Relaxed crystal structures

ThNBr (P4/nmm), relaxed in r2SCAN+rVV10:
{"group": "P4/nmm", "origin": 2, "cell": {"a": 4.093, "c": 7.586}, "sites": [["Th", "2c", 0.25, 0.25, 0.1513], ["N", "2a", 0.75, 0.25, 0], ["Br", "2c", 0.25, 0.25, 0.6334]]}

GeNBr (Pca21), relaxed in r2SCAN+rVV10:
{"group": "Pca2_1", "cell": {"a": 5.764, "b": 8.512, "c": 5.125}, "sites": [["Ge", "4a", 0.4065, 0.0853, 0.29], ["N", "4a", 0.3748, 0.0423, 0.6373], ["Br", "4a", 0.501, 0.3412, 0.2099]]}

GeNBr (C2), relaxed in r2SCAN+rVV10:
{"group": "C2", "cell": {"a": 18.029, "b": 5.125, "c": 8.789, "beta": 101.13}, "sites": [["Ge", "4c", 0.3057, 0.295, 0.7674], ["Ge", "4c", 0.2944, 0.7964, 0.9625], ["Ge", "4c", 0.2712, 0.3009, 0.4043], ["N", "4c", 0.2844, 0.6433, 0.7691], ["N", "4c", 0.2711, 0.1407, 0.9288], ["N", "4c", 0.2433, 0.6462, 0.4151], ["Br", "4c", 0.4332, 0.2261, 0.801], ["Br", "4c", 0.4149, 0.7387, 0.0932], ["Br", "4c", 0.3958, 0.2765, 0.3853]]}

GeNBr (P21), relaxed in r2SCAN+rVV10:
{"group": "P2_1", "cell": {"a": 10.136, "b": 5.128, "c": 8.789, "beta": 116.97}, "sites": [["Ge", "2a", 0.1085, 0.295, 0.8021], ["Ge", "2a", 0.0873, 0.7965, 0.9904], ["Ge", "2a", 0.0412, 0.3012, 0.4174], ["N", "2a", 0.0672, 0.6433, 0.7906], ["N", "2a", 0.04, 0.1401, 0.9411], ["N", "2a", 0.9875, 0.6465, 0.4113], ["Br", "2a", 0.357, 0.2244, 0.9131], ["Br", "2a", 0.3248, 0.7423, 0.1954], ["Br", "2a", 0.2846, 0.2775, 0.4736]]}

NbNBr (R-3m), relaxed in r2SCAN:
{"group": "R-3m", "cell": {"a": 3.583, "c": 29.359}, "sites": [["Nb", "6c", 0, 0, 0.1274], ["N", "6c", 0, 0, 0.1981], ["Br", "6c", 0, 0, 0.3936]]}

MoNBr (C2/m), relaxed in r2SCAN:
{"group": "C2/m", "cell": {"a": 5.957, "b": 3.564, "c": 9.993, "beta": 98.36}, "sites": [["Mo", "4i", 0.1087, 0, 0.3763], ["N", "4i", 0.2159, 0, 0.5826], ["Br", "4i", 0.376, 0, 0.1803]]}

NbNBr (R-3m), relaxed in r2SCAN+rVV10:
{"group": "R-3m", "cell": {"a": 3.572, "c": 28.398}, "sites": [["Nb", "6c", 0, 0, 0.2073], ["N", "6c", 0, 0, 0.1341], ["Br", "6c", 0, 0, 0.3901]]}

GeNBr (Cm), relaxed in r2SCAN+rVV10:
{"group": "Cm", "cell": {"a": 5.185, "b": 14.427, "c": 8.894, "beta": 87.93}, "sites": [["Ge", "2a", 0.293, 0, 0.1584], ["Ge", "4b", 0.7942, 0.1145, 0.1245], ["Ge", "4b", 0.3022, 0.1889, 0.9585], ["N", "2a", 0.6359, 0, 0.1019], ["N", "4b", 0.141, 0.1039, 0.083], ["N", "4b", 0.6473, 0.1974, -0.0049], ["Br", "2a", 0.2, 0, 0.4114], ["Br", "4b", 0.7069, 0.1671, 0.3636], ["Br", "4b", 0.2365, 0.1477, 0.7148]]}
